Relaxed point defects in Zr3Ta6C7 (P-31m)

Each is one defect in a periodic cell, named by the atoms that it adds and removes. Nearby atoms may have rearranged, and its site needn't be the most stable one. Unless it was free, the lattice is the bulk crystal's, which may come from another functional.

Cu in place of one Zr atom (C21CuTa18Zr8), relaxed in r2SCAN:
48
Lattice="8.2818 4.7815 0 -8.2818 4.7815 0 2.7606 4.7815 7.8467" pbc="T T T"
C 0.002 9.562 0.003
Ta -3.642 3.248 1.316
Ta 1.878 3.247 1.309
Ta -0.988 4.781 1.316
Ta 4.522 4.777 1.303
Ta -3.642 6.314 1.315
Ta 1.88 6.303 1.303
Ta 7.408 6.289 1.332
Ta -0.874 8.044 1.326
Ta 1.747 9.558 1.333
C 6.436 4.775 2.444
C 0.921 7.961 2.447
C 0.919 1.586 2.463
C -1.839 3.189 2.483
C 3.679 3.191 2.482
C -4.596 4.781 2.483
C 0.929 4.78 2.482
C -1.839 6.373 2.483
C 3.679 6.368 2.48
Zr -2.757 4.781 3.926
Zr 2.765 4.784 3.921
Zr 5.563 6.35 3.919
Zr 0.002 6.428 3.923
Zr 8.285 7.94 3.925
Zr -2.711 7.995 3.923
Zr 2.723 7.989 3.919
Zr 2.74 11.143 3.924
Cu 0.144 9.783 4.02
C 1.845 6.375 5.363
C -0.922 7.961 5.4
C 4.606 7.972 5.362
C -3.679 9.563 5.363
C 1.84 9.562 5.393
C 7.358 9.561 5.366
C 4.607 11.15 5.366
C -0.915 11.152 5.391
C 1.847 12.756 5.364
Ta 0.995 4.784 6.53
Ta 3.65 6.315 6.531
Ta -4.631 8.032 6.531
Ta 0.874 8.044 6.519
Ta 6.405 8.03 6.539
Ta -1.748 9.558 6.519
Ta 3.757 9.559 6.537
Ta 0.878 11.078 6.525
Ta 6.402 11.084 6.544
C 0.002 9.561 7.845
C 5.519 9.555 7.845

Cu in place of one Ta atom (C21CuTa17Zr9), relaxed in r2SCAN:
48
Lattice="8.2818 4.7815 0 -8.2818 4.7815 0 2.7606 4.7815 7.8467" pbc="T T T"
C -8.268 4.784 0.001
C -2.763 4.784 0
C 2.755 4.784 0.005
Ta 1.853 3.24 1.324
Ta -3.637 3.265 1.314
Ta -0.986 4.785 1.297
Ta 4.535 4.785 1.307
Ta -3.637 6.304 1.314
Ta 1.853 6.329 1.324
Ta 7.442 6.311 1.303
Ta -0.84 8.04 1.302
Cu 1.843 9.566 1.42
C 0.913 1.651 2.481
C -1.842 3.198 2.474
C 3.679 3.195 2.476
C -4.548 4.784 2.462
C 0.937 4.784 2.48
C 6.467 4.784 2.474
C -1.842 6.37 2.474
C 3.679 6.374 2.476
C 0.913 7.917 2.48
Zr 2.766 4.784 3.932
Zr -5.52 6.381 3.907
Zr -0.005 6.372 3.948
Zr 5.532 6.373 3.912
Zr -2.75 7.977 3.912
Zr 2.761 7.97 3.907
Zr 8.277 7.979 3.948
Zr 0.029 9.566 3.866
Zr 5.541 9.566 3.944
C 1.837 9.566 5.344
C 1.854 6.37 5.362
C -0.904 7.999 5.358
C 4.602 7.984 5.363
C -3.69 9.566 5.408
C 7.348 9.566 5.357
C -0.904 11.133 5.358
C 4.602 11.148 5.363
C 1.854 12.762 5.362
Ta 0.952 4.785 6.527
Ta 0.894 8.037 6.533
Ta -1.739 9.566 6.523
Ta 3.745 9.566 6.526
Ta 0.894 11.095 6.533
Ta 3.624 6.31 6.572
Ta -4.658 8.04 6.572
Ta 6.388 8.026 6.558
Ta 6.388 11.106 6.558

Cu in place of one C atom (C20CuTa18Zr9), relaxed in r2SCAN:
48
Lattice="8.2818 4.7815 0 -8.2818 4.7815 0 2.7606 4.7815 7.8467" pbc="T T T"
C -2.745 4.782 0.012
C 2.761 4.782 0.012
Ta -3.477 3.04 1.196
Ta -3.477 6.523 1.196
Ta 1.596 9.563 1.218
Ta 1.891 3.24 1.327
Ta -0.986 4.782 1.317
Ta 4.548 4.782 1.32
Ta 1.891 6.323 1.327
Ta 7.36 6.316 1.311
Ta -0.921 8.028 1.311
Cu -4.627 4.782 2.302
C 0.898 1.594 2.477
C -1.816 3.199 2.497
C 3.681 3.206 2.499
C 0.942 4.782 2.484
C 6.451 4.782 2.498
C -1.816 6.364 2.497
C 3.681 6.357 2.499
C 0.898 7.969 2.477
Zr -0.003 3.182 3.915
Zr 2.767 4.782 3.929
Zr -0.003 6.381 3.915
Zr 5.519 6.38 3.944
Zr -2.763 7.964 3.944
Zr 0.002 9.563 3.919
Zr 2.727 7.909 3.995
Zr 5.583 9.563 3.999
Zr 2.727 11.217 3.995
C 1.834 6.365 5.363
C -0.915 7.99 5.368
C 4.601 7.976 5.377
C -3.695 9.563 5.384
C 1.838 9.563 5.353
C 7.344 9.563 5.369
C -0.915 11.137 5.368
C 4.601 11.15 5.377
C 1.834 12.761 5.363
Ta 0.956 4.782 6.531
Ta 0.892 8.033 6.532
Ta 3.746 9.563 6.539
Ta 0.892 11.093 6.532
Ta 3.632 6.318 6.551
Ta -4.65 8.027 6.551
Ta 6.407 8.015 6.564
Ta -1.763 9.563 6.555
Ta 6.407 11.111 6.564
C 10.963 9.563 7.827
